Relaxed structures: amorphous Ge18Sb16Ga8Se58

A learned potential made each cell by melting and quenching, and DFT then relaxed it at 0 K.

A cell of the glass, with its volume free (8 Ga, 18 Ge, 16 Sb and 58 Se atoms), relaxed in r2SCAN+rVV10:
100
Lattice="14.2351 0 0 0 14.2351 0 0 0 14.2351" pbc="T T T"
Se 1.046 0.824 0.007
Se 3.849 7.166 0.175
Sb 9.848 13.14 0.4
Sb 3.209 13.617 0.365
Ge 4.351 4.816 0.582
Sb 0.225 6.602 0.62
Se 4.889 1.188 1.118
Sb 10.011 9.244 1.133
Ge 11.595 2.29 1.453
Se 6.495 4.554 1.466
Se 8.42 11.398 1.848
Se 2.508 4.153 2.025
Se 9.943 4.081 2.091
Se 11.93 10.717 2.095
Se 12.471 6.981 2.265
Se 6.852 8.469 2.26
Ga 4.544 8.002 2.447
Se 0.912 11.961 2.461
Se 10.257 0.304 2.669
Se 3.143 9.86 2.673
Sb 14.073 0.042 2.867
Ga 3.733 2.173 2.944
Se 13.169 3.056 3.319
Ge 11.763 4.941 3.324
Sb 7.841 1.315 3.566
Ga 5.974 4.943 3.821
Se 5 12.922 3.785
Sb 10.177 11.503 3.873
Se 3.948 6.299 4.099
Se 1.911 1.161 4.238
Ge 7.381 8.384 4.517
Ga 4.176 10.75 4.587
Se 5.283 2.777 4.716
Se 9.638 9.046 4.785
Ge 0.38 11.485 4.758
Ge 1.261 7.984 4.882
Se 0.644 5.559 5.002
Sb 7.331 13.049 5.034
Se 7.594 6.1 5.199
Se 13.214 13.334 5.181
Se 9.186 2.491 5.456
Se 11.089 5.631 5.51
Se 13.581 9.521 5.487
Ge 3.544 14.024 5.61
Se 5.812 9.587 5.961
Se 2.418 11.758 6.114
Ge 13.167 5.126 6.521
Sb 4.572 6.867 6.754
Se 10.141 13.234 6.971
Se 2.44 8.354 7.223
Ge 8.879 1.033 7.287
Se 2.865 4.782 7.38
Sb 6.383 0.043 7.519
Se 13.091 2.888 7.455
Se 6.382 4.133 7.89
Sb 1.699 1.609 8.4
Se 13.393 6.543 8.407
Ga 1.574 6.495 8.623
Se 13.121 13.263 8.646
Se 9.911 5.779 8.839
Ge 9.313 12.195 8.944
Se 6.956 12.173 8.986
Se 9.894 2.142 9.117
Ge 4.315 4.051 9.219
Se 7.043 7.875 9.191
Se 10.617 10.236 9.171
Ge 7.62 5.561 9.323
Se 4.111 1.684 9.549
Ga 11.526 0.464 9.811
Sb 13.098 3.845 9.932
Se 0.136 9.608 9.909
Se 4.07 10.375 9.883
Ga 12.689 11.312 10.049
Se 1.401 3.475 10.204
Ge 4.727 7.994 10.248
Ge 0.698 14.078 10.325
Se 1.886 6.65 10.983
Sb 10.704 6.738 11.101
Se 9.964 13.264 11.063
Ge 4.11 5.634 11.244
Se 13.125 1.428 11.276
Se 7.216 4.363 11.351
Sb 8.772 8.968 11.426
Sb 8.237 1.069 11.603
Ge 3.914 11.165 12.085
Se 3.927 13.529 12.08
Ge 0.156 9.984 12.231
Se 13.166 12 12.337
Ge 5.488 8.278 12.744
Se 10.094 2.385 12.799
Se 3.704 3.57 12.887
Sb 9.132 4.947 12.971
Se 10.345 10.321 13.082
Se 7.653 7.535 13.415
Se 2.199 10.136 13.422
Se 13.098 8.324 13.462
Se 5.708 10.533 13.503
Se 13.807 4.379 13.634
Se 7.555 13.929 13.776
Ga 1.575 3.161 14.144

A cell of the glass, with its volume free (8 Ga, 18 Ge, 16 Sb and 58 Se atoms), relaxed in r2SCAN+rVV10:
100
Lattice="14.2723 0 0 0 14.2723 0 0 0 14.2723" pbc="T T T"
Ge 4.206 6.492 0.123
Ge 11.288 1.263 0.32
Se 0.343 3.033 0.491
Ge 9.741 7.483 0.615
Se 6.201 0.274 1.092
Se 10.272 13.427 1.054
Se 14.227 6.57 1.331
Ge 7.402 7.696 1.311
Ge 13.331 9.098 1.323
Ge 3.955 13.668 1.317
Sb 4.951 4.329 1.527
Se 3.421 8.283 1.57
Se 14.191 13.236 1.723
Ge 12.018 11.732 1.768
Ge 13.388 1.434 1.855
Se 11.446 4.237 2.007
Se 3.854 11.467 2.116
Se 8.416 2.694 2.48
Se 6.985 9.692 2.504
Se 10.916 8.092 2.618
Se 6.432 6.203 2.947
Ga 12.434 6.211 2.942
Ga 1.456 7.575 2.93
Se 2.845 0.628 2.961
Ge 6.578 1.337 3.489
Ge 5.174 8.377 3.541
Se 0.243 9.498 3.571
Sb 1.564 12.646 3.68
Se 2.226 5.466 3.867
Se 7.978 13.526 3.854
Se 13.981 2.252 4.053
Sb 10.266 3.364 4.14
Se 11.255 11.602 4.11
Sb 10.888 14.114 4.42
Se 9.029 5.457 5.162
Sb 13.74 14.215 5.191
Se 13.005 5.8 5.258
Se 5.158 3.943 5.645
Se 5.147 11.507 5.704
Ge 3.422 5.573 5.873
Ge 7.025 12.928 5.903
Se 10.447 8.7 6.024
Ge 10.93 6.379 6.187
Se 2.55 1.177 6.279
Sb 6.797 9.585 6.481
Se 3.764 7.784 6.687
Sb 8.553 2.049 6.79
Se 8.579 11.468 6.935
Se 10.329 0.187 7.005
Se 1.813 10.959 7.329
Se 6.49 0.502 7.364
Sb 4.181 2.634 7.705
Se 13.256 2.678 7.748
Sb 0.54 0.604 7.815
Se 2.322 4.591 7.785
Se 12.075 11.649 7.836
Ge 11.31 9.378 8.125
Se 7.088 6.07 8.153
Se 11.169 5.79 8.518
Ge 14.094 10.659 8.529
Se 13.389 8.389 8.732
Se 5.882 9.56 8.926
Sb 2.936 7.093 9.137
Se 8.806 2.767 9.3
Ge 8.976 5.178 9.279
Se 9.527 9.226 9.634
Ga 2.627 11.215 9.587
Sb 6.656 11.898 9.642
Se 4.116 13.096 9.606
Sb 13.961 4.25 9.673
Sb 5.574 6.47 10.306
Se 5.12 3.922 10.557
Se 0.413 11.619 10.657
Sb 11.157 0.629 10.831
Se 1.436 2.611 10.901
Se 3.246 9.341 10.944
Se 9.836 12.575 11.065
Se 12.178 3.439 11.395
Se 6.332 0.776 11.595
Se 8.73 6.029 11.56
Ga 10.291 8.198 11.633
Ge 0.771 9.232 11.775
Ga 3.242 3.958 12.031
Ga 4.803 13.224 11.96
Se 12.308 7.058 12.232
Se 6.288 11.317 12.184
Se 9.47 1.733 12.453
Ga 13.927 2.258 12.663
Se 2.57 6.185 12.675
Se 12.918 0.052 12.832
Sb 8.398 13.542 12.949
Sb 10.684 5.371 13.393
Se 2.927 13.319 13.413
Se 9.554 9.45 13.529
Ga 5.815 2.013 13.594
Se 6.086 7.696 13.565
Se 3.51 2.539 13.944
Se 0.965 10.267 14.003
Se 6.886 4.071 14.063
Ge 3.432 10.551 14.058

A cell of the glass, with its volume free (8 Ga, 18 Ge, 16 Sb and 58 Se atoms), relaxed in r2SCAN+rVV10:
100
Lattice="14.2011 0 0 0 14.2011 0 0 0 14.2011" pbc="T T T"
Se 8.412 4.548 0.512
Sb 7.407 13.468 0.535
Se 11.508 1.966 0.638
Ga 13.572 3.036 0.595
Sb 1.452 9.633 0.552
Se 5.483 6.927 0.668
Ge 12.125 6.656 0.859
Ge 11.231 10.291 0.858
Se 4.814 13.516 1.033
Se 3.981 10.458 1.293
Se 4.152 3.104 1.705
Se 13.299 11.555 1.787
Se 7.794 11.264 1.879
Ga 7.33 6.252 2.069
Se 1.846 7.543 2.084
Ge 4.104 8.24 2.07
Se 7.614 1.176 2.404
Ge 5.243 1.162 2.459
Se 8.859 7.96 2.635
Se 0.376 3.726 2.774
Se 1.191 14.111 3.001
Se 12.659 6.821 3.186
Se 10.506 13.841 3.178
Ge 12.121 12.166 3.745
Ge 9.004 12.068 3.752
Se 6.743 4.826 3.94
Se 10.124 4.317 3.972
Ga 10.307 6.751 4.041
Ga 12.537 4.282 4.145
Ge 0.549 1.784 4.216
Se 5.07 8.472 4.241
Se 1.96 10.644 4.198
Se 10.652 10.397 4.309
Se 3.028 5.096 4.398
Se 4.543 0.809 4.715
Ge 5.04 6.136 4.903
Sb 5.371 12.538 4.876
Se 12.458 1.766 4.952
Sb 1.597 12.891 5.31
Se 13.231 12.549 5.836
Ge 7.854 12.671 5.829
Se 1.089 7.774 5.932
Se 7.976 1.951 6.12
Ge 3.057 9.395 6.067
Se 1.664 2.085 6.263
Ge 8.878 4.275 6.325
Se 13.615 4.963 6.278
Se 10.381 7.509 6.311
Se 7.922 10.454 6.676
Sb 9.708 0.174 6.82
Sb 2.402 5.699 6.937
Se 4.949 6.479 7.231
Se 4.31 12.062 7.21
Sb 13.405 2.524 7.347
Sb 13.109 9.171 7.408
Ga 11.626 5.868 7.466
Se 10.7 3.734 8.045
Sb 6.062 10.472 8.469
Se 5.484 0.534 8.72
Se 1.071 10.171 8.772
Se 11.661 11.179 8.944
Sb 7.529 2.192 9.222
Se 12.573 7.291 9.179
Se 9.122 0.131 9.389
Se 4.162 3.759 9.393
Ge 13.862 12.263 9.448
Se 2.533 6.986 9.665
Se 9.099 9.277 9.699
Se 1.964 0.308 10.067
Ge 4.009 1.595 10.225
Se 0.26 3.887 10.227
Sb 6.551 12.519 10.601
Se 8.677 5.428 10.681
Ga 2.448 4.817 10.759
Sb 0.672 8.393 10.811
Se 5.837 7.67 10.951
Ge 11.204 9.723 10.952
Se 4.063 11.491 11.016
Se 12.443 0.739 11.127
Ge 8.177 7.747 11.188
Ga 0.394 1.79 11.325
Se 0.187 11.641 11.844
Se 7.657 2.2 11.904
Sb 11.545 4.898 11.862
Ge 2.688 13.249 12.311
Sb 6.846 4.602 12.392
Se 4.573 1.003 12.468
Ge 10.702 2.228 12.503
Se 7.432 11 12.628
Se 2.473 8.39 12.69
Sb 5.217 9.581 12.781
Se 10.72 11.77 12.906
Se 3.128 4.912 13.012
Sb 12.818 13.243 13.262
Se 9.022 8.144 13.391
Se 1.036 1.577 13.704
Ga 3.275 2.679 13.725
Se 13.617 5.223 13.714
Ge 10.091 6.04 13.787
Se 12.872 8.618 13.928

A cell of the glass, with its volume free (8 Ga, 18 Ge, 16 Sb and 58 Se atoms), relaxed in r2SCAN+rVV10:
100
Lattice="14.2152 0 0 0 14.2152 0 0 0 14.2152" pbc="T T T"
Ge 4.781 12.625 0.049
Se 5.608 0.842 0.116
Se 2.339 10.169 0.192
Se 11.895 2.612 0.523
Se 14.191 6.005 0.506
Se 7.009 11.506 0.628
Se 7.373 7.832 1.091
Ge 8.334 13.7 1.184
Se 8.379 2.667 1.363
Se 10.386 5.93 1.416
Sb 4.885 8.394 1.538
Sb 9.984 10.109 1.541
Se 10.615 12.637 1.712
Ge 5.624 3.574 1.769
Se 3.163 4.74 1.849
Se 1.675 1.386 1.854
Se 12.303 9.359 2.473
Se 4.138 12.928 2.536
Sb 10.465 3.546 2.603
Se 0.222 12.086 2.58
Sb 2.594 10.791 2.726
Ge 14.019 5.706 2.985
Ge 6.272 11.384 3.06
Se 6.661 5.402 3.305
Se 1.294 7.742 3.321
Ga 2.732 2.89 3.413
Ge 0.612 0.077 3.476
Sb 4.175 6.439 3.585
Sb 11.677 7.11 3.631
Se 7.458 13.603 3.748
Se 4.959 2.033 3.908
Se 8.818 9.969 3.91
Se 12.782 1.165 4.018
Sb 9.603 12.339 4.61
Se 8.518 2.675 5.003
Ga 6.334 3.711 5.019
Se 1.55 3.787 5.27
Se 1.642 14.172 5.597
Ge 1.057 8.092 5.682
Se 11.817 4.33 5.869
Se 5.614 8.699 5.851
Se 1.979 10.317 6.032
Se 8.852 6.712 6.066
Sb 14.144 1.928 6.163
Se 12.895 8.141 6.154
Ga 9.472 4.324 6.402
Sb 5.936 12.556 6.365
Sb 2.482 6.211 7.028
Se 8.369 11.987 7.033
Se 5.493 4.647 7.05
Ga 6.576 6.772 7.054
Se 12.272 13.533 7.128
Ga 12.753 5.982 7.307
Ge 3.868 9.534 7.268
Se 5.899 0.709 7.464
Se 0.522 5.356 8.437
Ga 9.465 7.302 8.368
Sb 10.229 0.32 8.467
Se 8.461 3.686 8.502
Se 4.768 11.406 8.479
Se 10.255 9.532 8.679
Se 3.175 8.012 8.877
Se 13.73 10.437 8.938
Se 1.461 1.477 9.201
Ge 12.966 12.611 9.21
Se 11.938 2.296 9.255
Se 11.345 6.153 9.412
Se 7.276 7.296 9.378
Ge 7.816 9.954 9.364
Sb 4.639 0.146 9.649
Ge 10.297 3.998 9.844
Se 3.204 4.744 10.342
Se 10.941 12.935 10.418
Ge 0.521 13.879 10.469
Se 6.15 2.284 10.703
Ge 1.561 3.109 11.02
Ga 0.444 10.383 11.124
Se 6.254 12.85 11.11
Ge 10.965 9.847 11.269
Se 2.162 12.225 11.26
Se 13.739 4.2 11.571
Se 0.948 8.158 11.71
Ge 12.275 2.21 11.855
Se 8.523 10.205 11.923
Ge 4.511 3.615 11.951
Se 9.412 4.364 12.04
Se 5.211 8.768 12.081
Ge 6.817 0.576 12.341
Se 9.158 0.426 12.477
Se 14.108 0.677 12.501
Sb 7.562 7.836 12.674
Se 2.849 2.151 12.802
Se 13.155 11.367 12.838
Se 11.281 7.913 12.864
Se 5.773 5.116 13.305
Sb 3.833 6.991 13.39
Ga 9.747 2.503 13.575
Ge 11.972 5.239 13.714
Sb 13.677 8.553 13.896
Sb 1.109 12.432 13.918

A cell of the glass, with its volume free (8 Ga, 18 Ge, 16 Sb and 58 Se atoms), relaxed in r2SCAN+rVV10:
100
Lattice="14.22 0 0 0 14.22 0 0 0 14.22" pbc="T T T"
Se 4.076 13.995 0.326
Ge 8.174 1.204 0.365
Se 6.076 2.947 0.373
Se 11.025 7.501 0.679
Ge 12.432 1.624 0.921
Sb 10.292 4.63 0.896
Sb 4.752 5.183 1.127
Ge 7.107 6.482 1.103
Ga 5.025 9.588 1.254
Ge 12.278 9.65 1.257
Se 7.292 8.844 1.381
Se 1.307 11.327 1.389
Sb 1.536 0.597 1.558
Se 3.318 7.913 1.796
Se 10.03 2.051 1.879
Se 2.294 3.045 2.08
Sb 0.648 6.067 2.599
Ga 4.78 13.373 2.58
Se 12.432 4.978 2.859
Ge 13.034 12.487 2.946
Se 7.106 13.848 2.869
Se 8.392 5.783 3.025
Se 13.902 8.462 3.04
Se 13.388 0.764 3.166
Se 4.777 11.014 3.174
Sb 2.131 9.824 3.352
Se 10.702 12.2 3.717
Se 6.19 3.136 3.99
Se 2.938 14.066 4.022
Sb 7.585 7.793 4.514
Sb 2.156 2.334 4.573
Ge 6.88 1.029 4.745
Se 3.949 5.966 4.685
Sb 12.193 3.402 4.975
Se 0.354 11.855 5.056
Se 9.859 8.783 5.213
Se 9.115 1.424 5.487
Ge 9.969 13.423 5.602
Sb 4.472 3.672 5.841
Sb 11.779 7.05 5.773
Se 0.126 4.586 6.01
Se 10.335 4.909 5.951
Se 5.39 0.248 6.433
Se 5.136 9.408 6.461
Se 8.372 11.944 6.46
Se 7.128 6.12 6.607
Sb 12.589 11.34 6.62
Ga 4.792 7.027 6.67
Se 1.334 8.328 7.003
Se 0.762 0.881 7.056
Se 11.811 13.777 7.055
Sb 2.253 10.724 7.39
Ga 7.151 13.508 7.752
Ge 14.153 3.049 7.861
Ge 2.972 1.727 8.281
Se 11.986 7.734 8.269
Ge 9.875 9.013 8.416
Ge 7.003 3.352 8.624
Ge 8.304 6.961 8.648
Se 12.009 3.035 8.687
Se 3.907 6.021 8.662
Ga 5.569 9.667 8.775
Se 0.02 11.399 8.779
Se 8.319 1.069 8.964
Ge 2.317 7.679 9.108
Ga 0.72 13.756 9.135
Se 6.026 11.997 9.377
Se 1.428 3.474 9.628
Se 8.774 4.833 9.659
Se 3.011 13.949 9.654
Se 3.255 9.857 9.772
Se 6.595 8.011 10.131
Se 9.833 12.672 10.237
Se 13.134 0.187 10.559
Se 0.889 6.957 10.819
Se 5.718 2.979 10.858
Ge 13.409 2.985 10.892
Se 10.329 8.876 11.01
Ge 7.784 11.856 11.089
Ga 7.315 1.091 11.155
Sb 11.942 5.645 11.238
Sb 11.358 11.305 11.851
Se 1.412 12.177 12.199
Sb 8.141 9.481 12.335
Se 9.07 2.243 12.373
Se 6.673 13.438 12.475
Ga 7.212 3.81 12.632
Ge 14.192 14.049 12.662
Se 4.107 5.797 12.892
Se 11.881 3.908 13.193
Se 8.262 5.915 13.232
Ge 12.669 7.235 13.215
Sb 2.226 7.64 13.195
Se 0.99 1.813 13.31
Se 13.595 9.414 13.339
Se 4.547 10.375 13.254
Se 9.776 11.019 13.86
Ge 2.957 11.96 13.987
Se 12.336 13.498 14.044
Se 0.435 5.859 14.159

A cell of the glass, with its volume free (8 Ga, 18 Ge, 16 Sb and 58 Se atoms), relaxed in r2SCAN+rVV10:
100
Lattice="14.2229 0 0 0 14.2229 0 0 0 14.2229" pbc="T T T"
Sb 9.6 3.767 0.177
Ge 7.704 9.982 0.161
Se 7.676 1.686 0.265
Sb 1.82 11.492 0.404
Ga 6.155 3.393 1.072
Sb 4.642 0.227 1.23
Se 11.151 12.141 1.2
Se 0.377 3.046 1.329
Se 7.003 5.568 1.442
Se 2.419 6.268 1.786
Ge 14.144 5.539 1.89
Se 10.506 7.611 1.857
Ge 8.738 12.54 1.874
Ge 11.492 0.406 1.986
Se 13.7 9.083 1.973
Se 7.513 10.32 2.54
Se 2.378 13.876 2.459
Sb 8.893 1.087 2.845
Se 4.91 2.388 2.781
Se 10.04 3.767 2.798
Se 3.391 10.235 2.911
Ga 12.276 10.764 2.902
Ge 2.866 4.194 3.32
Ga 9.095 8.655 3.467
Ga 1.074 9.854 3.539
Ga 8.032 5.175 3.579
Ge 3.487 12.373 4.026
Se 13.996 11.92 4.248
Sb 12.572 2.279 4.324
Se 0.377 4.867 4.376
Se 4.246 5.854 4.528
Se 10.435 10.544 4.52
Se 5.588 13.217 4.719
Se 8.23 7.09 4.984
Se 10.573 0.567 5.083
Se 7.252 3.404 5.077
Se 11.864 7.253 5.231
Se 0.287 1.03 5.459
Se 1.433 8.801 5.713
Ge 5.239 4.332 5.988
Se 2.471 12.457 6.149
Se 3.527 2.555 6.166
Sb 14.159 6.661 6.206
Ge 11.772 9.394 6.169
Se 11.82 3.876 6.256
Sb 14.002 10.85 6.722
Sb 9.648 2.535 6.816
Se 7.961 12.08 6.999
Ge 4.566 13.346 7.012
Se 11.807 12.747 7.448
Sb 1.905 4.194 7.452
Sb 14.148 2.061 7.803
Se 5.259 9.203 7.913
Se 10.244 9.178 7.983
Se 5.468 5.392 8.07
Se 6.985 1.638 8.216
Ge 5.874 11.506 8.192
Se 9.28 5.082 8.311
Ge 9.841 11.524 8.286
Ge 3.803 1.21 8.626
Se 1.453 0.307 8.915
Ga 7.159 3.945 8.907
Se 2.079 7.625 9.162
Se 10.547 1.513 9.332
Se 13.535 5.346 9.545
Se 2.902 3.8 9.876
Se 2.729 11.641 9.872
Se 13.389 10.426 10.03
Sb 12.455 12.904 10.007
Sb 4.065 8.93 10.221
Ge 8.117 0.963 10.344
Sb 10.352 3.91 10.383
Se 6.415 11.983 10.479
Se 8.184 9.188 10.553
Se 10.005 12.195 10.555
Ge 0.308 7.471 10.847
Ge 0.813 4.157 10.904
Sb 10.303 7.758 10.852
Se 5.148 6.452 10.962
Se 7.82 3.479 11.244
Se 4.579 0.787 11.403
Ge 1.005 11.088 11.403
Ga 4.308 12.623 11.433
Se 13.964 2.211 11.72
Ga 6.87 7.74 11.942
Se 1.167 5.724 12.72
Se 11.48 9.173 12.728
Se 8.866 6.546 12.815
Se 0.512 12.958 12.754
Se 1.589 9.344 12.872
Se 4.683 3.7 13.274
Sb 3.059 1.592 13.369
Se 11.97 5.145 13.583
Sb 3.642 6.16 13.595
Se 5.769 8.857 13.741
Ge 13.076 3.11 13.762
Se 4.223 11.98 13.77
Se 7.904 12.265 13.805
Se 11.186 1.56 13.924
Ge 9.683 8.494 14.089
